Relaxed structures: P63mc InN(11-20) on I-42d CuInS2(101)

2 cells of InN(11-20) on 2 of CuInS2(101), with [0001] along [010]; the film is strained by +1.0% and −4.0% in the plane and +1.3% along its normal. The learned potential PET-MAD placed the film on the substrate, for up to three pairs of terminations. DFT then relaxed up to 6 Å on each side of the interface, with the rest of the substrate held and the rest of the film rigid, and the same atoms of each slab alone.

The interface (20 Cu, 72 In, 52 N and 40 S atoms), relaxed in r2SCAN+rVV10:
184
Lattice="5.4971 0 0 0 12.3887 0 0 0 60.48" pbc="T T F"
S 1.465 2.058 6.838
S 4.213 8.253 6.838
Cu 5.491 0.662 7.475
Cu 2.743 6.857 7.475
Cu 0.31 3.42 8.126
Cu 3.058 9.614 8.126
S 1.242 5.568 8.305
S 3.99 11.762 8.305
In 2.645 1.441 8.886
In 5.393 7.635 8.886
S 4.224 3.237 9.67
S 1.476 9.432 9.67
In 2.75 5.154 10.254
In 0.001 11.348 10.254
S 1.394 0.859 10.993
S 4.143 7.053 10.993
Cu 0.013 2.629 11.476
Cu 2.761 8.823 11.476
S 1.215 4.486 12.088
S 3.963 10.68 12.088
Cu 2.748 0.145 12.704
Cu 0 6.339 12.704
S 4.123 1.927 13.177
S 1.374 8.122 13.177
In 2.748 3.852 13.935
In 0 10.046 13.935
S 4.282 5.705 14.551
S 1.534 11.899 14.551
In 0 1.364 15.167
In 2.748 7.559 15.167
S 1.374 3.289 15.926
S 4.123 9.483 15.926
Cu 0 5.071 16.399
Cu 2.748 11.266 16.399
S 3.963 0.73 17.014
S 1.215 6.925 17.014
Cu 2.748 2.584 17.63
Cu 0 8.778 17.63
S 4.123 4.367 18.103
S 1.374 10.561 18.103
In 0 0.097 18.862
In 2.748 6.291 18.862
S 1.534 1.95 19.478
S 4.282 8.144 19.478
In 0 3.803 20.093
In 2.748 9.998 20.093
S 1.374 5.728 20.852
S 4.123 11.922 20.852
Cu 2.748 1.316 21.325
Cu 0 7.51 21.325
S 3.963 3.17 21.941
S 1.215 9.364 21.941
Cu 2.748 5.023 22.556
Cu 0 11.217 22.556
S 1.374 0.611 23.029
S 4.123 6.806 23.029
In 0 2.536 23.788
In 2.748 8.73 23.788
S 1.534 4.389 24.404
S 4.282 10.584 24.404
In 2.748 0.048 25.02
In 0 6.243 25.02
S 4.08 1.999 25.72
S 1.387 8.159 25.834
Cu 2.742 3.78 26.251
Cu 5.403 9.893 26.338
S 3.904 5.653 26.838
S 1.245 11.736 26.813
Cu 0.025 1.212 27.315
Cu 2.754 7.515 27.598
S 1.245 3.093 27.822
S 4.265 9.118 28.254
In 3.029 11.251 28.565
In 5.254 4.854 28.719
S 4.143 0.909 29.121
S 1.525 6.54 29.388
In 2.244 2.351 29.925
In 0.744 8.825 30.025
S 1.103 11.233 30.141
S 3.962 4.019 30.629
N 1.426 2.015 31.888
In 4.791 1.991 32.046
In 1.968 6.335 32.036
N 4.049 6.399 32.15
N 1.227 8.387 32.118
N 4.113 0.03 32.207
In 2.04 12.334 32.21
In 4.644 8.275 32.573
In 1.993 3.12 33.725
N 4.142 3.119 33.821
N 1.34 5.186 33.751
In 4.673 5.187 33.79
In 1.881 9.399 33.949
N 1.32 11.437 33.998
In 4.683 11.52 33.984
N 4.013 9.485 34.117
N 1.367 2.195 35.606
In 1.93 6.183 35.62
In 1.953 0.125 35.733
In 4.703 2.182 35.663
N 4.088 6.192 35.653
N 1.325 8.262 35.691
N 4.09 0.139 35.78
In 4.671 8.252 35.771
In 1.935 3.155 37.477
N 4.085 3.156 37.476
N 1.338 5.221 37.477
In 4.685 5.222 37.476
In 1.935 9.349 37.477
N 4.085 9.35 37.476
N 1.338 11.416 37.477
In 4.685 11.416 37.476
In 1.935 0.058 39.271
N 4.085 0.059 39.27
N 1.338 2.124 39.271
In 4.685 2.125 39.27
In 1.935 6.252 39.271
N 4.085 6.253 39.27
N 1.338 8.319 39.271
In 4.685 8.319 39.27
In 1.935 3.155 41.064
N 4.085 3.156 41.063
N 1.338 5.221 41.064
In 4.685 5.222 41.063
In 1.935 9.349 41.064
N 4.085 9.35 41.063
N 1.338 11.416 41.064
In 4.685 11.416 41.063
In 1.935 0.058 42.858
N 4.085 0.059 42.857
N 1.338 2.124 42.858
In 4.685 2.125 42.857
In 1.935 6.252 42.858
N 4.085 6.253 42.857
N 1.338 8.319 42.858
In 4.685 8.319 42.857
In 4.685 5.222 44.65
In 4.685 11.416 44.65
In 1.935 3.155 44.651
N 4.085 3.156 44.65
N 1.338 5.221 44.651
In 1.935 9.349 44.651
N 4.085 9.35 44.65
N 1.338 11.416 44.651
In 1.935 0.058 46.445
N 4.085 0.059 46.443
N 1.338 2.124 46.444
In 4.685 2.125 46.443
In 1.935 6.252 46.445
N 4.085 6.253 46.443
N 1.338 8.319 46.444
In 4.685 8.319 46.443
In 1.935 3.155 48.238
N 4.085 3.156 48.237
N 1.338 5.221 48.238
In 4.685 5.222 48.237
In 1.935 9.349 48.238
N 4.085 9.35 48.237
N 1.338 11.416 48.238
In 4.685 11.416 48.237
N 4.096 0.048 50.039
In 1.943 0.065 50.004
N 1.347 2.133 50.038
In 4.691 2.115 50.002
N 4.096 6.243 50.039
In 1.943 6.26 50.004
N 1.347 8.327 50.038
In 4.691 8.31 50.002
N 4.082 3.151 51.809
N 1.334 5.224 51.81
N 4.082 9.345 51.809
N 1.334 11.418 51.81
In 1.936 3.171 51.857
In 4.685 5.204 51.859
In 1.936 9.365 51.857
In 4.685 11.398 51.859
In 2.058 0.24 53.404
In 4.808 1.936 53.399
In 2.058 6.434 53.404
In 4.808 8.13 53.399
N 1.341 2.178 53.652
N 4.088 6.192 53.657
N 1.341 8.372 53.652
N 4.088 12.386 53.657

The strained slab of P63mc InN(11-20) alone (52 In and 52 N atoms), relaxed in r2SCAN+rVV10:
104
Lattice="5.4971 0 0 0 12.3887 0 0 0 35.84" pbc="T T F"
N 4.093 0.013 7.123
N 1.344 2.175 7.123
N 4.093 6.208 7.123
N 1.344 8.369 7.123
In 2.046 0.225 7.347
In 4.795 1.963 7.347
In 2.046 6.419 7.347
In 4.795 8.158 7.347
In 1.93 3.168 8.92
In 4.678 5.215 8.92
In 1.93 9.362 8.92
In 4.678 11.409 8.92
N 4.077 3.161 8.964
N 1.328 5.222 8.964
N 4.077 9.355 8.964
N 1.328 11.416 8.964
N 4.088 0.052 10.745
N 1.34 2.136 10.746
N 4.088 6.246 10.745
N 1.34 8.33 10.746
In 1.935 0.068 10.764
In 4.683 2.12 10.763
In 1.935 6.262 10.764
In 4.683 8.315 10.763
In 1.929 3.157 12.54
N 4.078 3.158 12.539
N 1.331 5.223 12.54
In 4.678 5.224 12.539
In 1.929 9.351 12.54
N 4.078 9.352 12.539
N 1.331 11.418 12.54
In 4.678 11.419 12.539
In 1.929 0.06 14.333
N 4.078 0.061 14.332
N 1.331 2.126 14.333
In 4.678 2.127 14.332
In 1.929 6.254 14.333
N 4.078 6.255 14.332
N 1.331 8.321 14.333
In 4.678 8.322 14.332
In 1.929 3.157 16.127
N 4.078 3.158 16.125
N 1.331 5.223 16.126
In 4.678 5.224 16.125
In 1.929 9.351 16.127
N 4.078 9.352 16.125
N 1.331 11.418 16.126
In 4.678 11.419 16.125
In 1.929 0.06 17.92
N 4.078 0.061 17.919
N 1.331 2.126 17.92
In 4.678 2.127 17.919
In 1.929 6.254 17.92
N 4.078 6.255 17.919
N 1.331 8.321 17.92
In 4.678 8.322 17.919
In 1.929 3.157 19.713
N 4.078 3.158 19.712
N 1.331 5.223 19.713
In 4.678 5.224 19.712
In 1.929 9.351 19.713
N 4.078 9.352 19.712
N 1.331 11.418 19.713
In 4.678 11.419 19.712
In 1.929 0.06 21.507
N 4.078 0.061 21.506
N 1.331 2.126 21.507
In 4.678 2.127 21.506
In 1.929 6.254 21.507
N 4.078 6.255 21.506
N 1.331 8.321 21.507
In 4.678 8.322 21.506
In 1.929 3.157 23.3
N 4.078 3.158 23.299
N 1.331 5.223 23.3
In 4.678 5.224 23.299
In 1.929 9.351 23.3
N 4.078 9.352 23.299
N 1.331 11.418 23.3
In 4.678 11.419 23.299
In 1.936 0.068 25.066
N 4.089 0.051 25.101
N 1.34 2.135 25.101
In 4.684 2.118 25.064
N 4.089 6.245 25.101
In 1.936 6.262 25.066
N 1.34 8.329 25.101
In 4.684 8.312 25.064
In 1.929 3.173 26.919
N 4.076 3.153 26.872
N 1.327 5.226 26.873
In 4.678 5.206 26.921
N 4.076 9.348 26.872
In 1.929 9.367 26.919
N 1.327 11.421 26.873
In 4.678 11.4 26.921
In 2.051 0.242 28.466
In 4.801 1.938 28.462
In 2.051 6.436 28.466
In 4.801 8.132 28.462
N 4.082 0 28.719
N 1.334 2.18 28.715
N 4.082 6.194 28.719
N 1.334 8.374 28.715

The interface (20 Cu, 72 In, 52 N and 40 S atoms), relaxed in r2SCAN+rVV10:
184
Lattice="5.4971 0 0 0 12.3887 0 0 0 60.48" pbc="T T F"
S 1.353 5.666 6.646
S 4.101 11.86 6.646
S 4.359 3.288 7.847
S 1.611 9.483 7.847
In 3.139 1.217 7.931
In 0.39 7.411 7.931
In 2.766 5.019 8.511
In 0.017 11.214 8.511
S 1.266 0.827 9.428
S 4.014 7.021 9.428
Cu 5.394 2.672 9.786
Cu 2.646 8.867 9.786
S 1.237 4.461 10.431
S 3.985 10.655 10.431
Cu 2.767 0.115 11.033
Cu 0.018 6.309 11.033
S 4.109 1.922 11.542
S 1.361 8.117 11.542
In 2.748 3.852 12.29
In 0 10.046 12.29
S 4.282 5.705 12.906
S 1.534 11.899 12.906
In 0 1.364 13.522
In 2.748 7.559 13.522
S 1.374 3.289 14.281
S 4.123 9.483 14.281
Cu 0 5.071 14.753
Cu 2.748 11.266 14.753
S 3.963 0.73 15.369
S 1.215 6.925 15.369
Cu 2.748 2.584 15.985
Cu 0 8.778 15.985
S 4.123 4.367 16.458
S 1.374 10.561 16.458
In 0 0.097 17.217
In 2.748 6.291 17.217
S 1.534 1.95 17.832
S 4.282 8.144 17.832
In 0 3.803 18.448
In 2.748 9.998 18.448
S 1.374 5.728 19.207
S 4.123 11.922 19.207
Cu 2.748 1.316 19.68
Cu 0 7.51 19.68
S 3.963 3.17 20.296
S 1.215 9.364 20.296
Cu 2.748 5.023 20.911
Cu 0 11.217 20.911
S 1.374 0.611 21.384
S 4.123 6.806 21.384
In 0 2.536 22.143
In 2.748 8.73 22.143
S 1.534 4.389 22.759
S 4.282 10.584 22.759
In 2.748 0.048 23.374
In 0 6.243 23.374
S 4.123 1.972 24.133
S 1.374 8.167 24.133
Cu 2.748 3.755 24.606
Cu 0 9.95 24.606
S 3.963 5.609 25.222
S 1.215 11.803 25.222
Cu 0.081 1.331 25.798
Cu 2.652 7.402 25.907
S 4.085 9.2 26.226
S 1.454 3.062 26.405
In 2.776 11.132 27.016
In 0.045 5.006 27.051
S 4.235 0.673 27.556
S 1.524 6.812 27.808
In 5.434 8.661 28.22
In 2.767 2.447 28.478
S 1.374 10.545 28.947
Cu 0.228 0.049 29.012
S 4.309 4.378 29.184
S 1.317 1.52 30.247
S 4.077 8.366 30.257
Cu 3.96 6.143 30.543
Cu 0.386 3.549 30.551
Cu 2.249 9.432 30.845
N 1.188 10.193 32.231
In 4.565 10.18 32.204
In 1.867 12.243 32.214
N 3.964 12.194 32.182
N 1.012 4.038 32.338
In 1.646 6.028 32.46
N 3.736 5.986 32.468
In 4.394 4.031 32.62
In 4.481 0.742 33.992
N 1.133 0.828 34.02
In 1.742 9.235 34.049
In 1.663 2.878 34.064
N 1.075 7.173 34.124
In 4.425 7.159 34.116
N 3.892 9.2 34.051
N 3.808 2.803 34.18
N 1.105 3.972 35.848
In 4.449 3.968 35.9
In 1.7 6.043 35.875
N 3.853 6.035 35.871
N 1.127 10.185 35.881
In 4.473 10.183 35.873
In 1.728 12.248 35.857
N 3.877 12.239 35.877
N 1.111 0.878 37.658
In 4.458 0.877 37.659
In 1.711 2.945 37.658
N 3.861 2.944 37.659
N 1.111 7.073 37.658
In 4.458 7.072 37.659
In 1.711 9.139 37.658
N 3.861 9.138 37.659
N 1.111 3.976 39.451
In 4.458 3.975 39.452
In 1.711 6.042 39.451
N 3.861 6.041 39.452
N 1.111 10.17 39.451
In 4.458 10.169 39.452
In 1.711 12.236 39.451
N 3.861 12.235 39.452
N 1.111 0.878 41.245
In 4.458 0.877 41.246
In 1.711 2.945 41.245
N 3.861 2.944 41.246
N 1.111 7.073 41.245
In 4.458 7.072 41.246
In 1.711 9.139 41.245
N 3.861 9.138 41.246
N 1.111 3.976 43.038
In 4.458 3.975 43.039
In 1.711 6.042 43.038
N 3.861 6.041 43.039
N 1.111 10.17 43.038
In 4.458 10.169 43.039
In 1.711 12.236 43.038
N 3.861 12.235 43.039
N 1.111 0.878 44.831
In 4.458 0.877 44.833
In 1.711 2.945 44.831
N 3.861 2.944 44.832
N 1.111 7.073 44.831
In 4.458 7.072 44.833
In 1.711 9.139 44.831
N 3.861 9.138 44.832
N 1.111 3.976 46.625
In 4.458 3.975 46.626
In 1.711 6.042 46.625
N 3.861 6.041 46.626
N 1.111 10.17 46.625
In 4.458 10.169 46.626
In 1.711 12.236 46.625
N 3.861 12.235 46.626
N 1.111 0.878 48.418
In 4.458 0.877 48.419
In 1.711 2.945 48.418
N 3.861 2.944 48.419
N 1.111 7.073 48.418
In 4.458 7.072 48.419
In 1.711 9.139 48.418
N 3.861 9.138 48.419
N 1.121 3.965 50.22
In 4.465 3.982 50.185
In 1.717 6.032 50.183
N 3.869 6.05 50.22
N 1.121 10.159 50.22
In 4.465 10.177 50.185
In 1.717 12.226 50.183
N 3.869 12.244 50.22
N 1.108 0.873 51.991
In 4.458 0.893 52.039
In 1.71 2.926 52.041
N 3.856 2.946 51.992
N 1.108 7.068 51.991
In 4.458 7.087 52.039
In 1.71 9.121 52.041
N 3.856 9.141 51.992
In 4.58 4.157 53.585
In 1.833 5.853 53.581
In 4.58 10.351 53.585
In 1.833 12.047 53.581
N 1.114 3.915 53.838
N 3.864 6.094 53.834
N 1.114 10.109 53.838
N 3.864 12.289 53.834
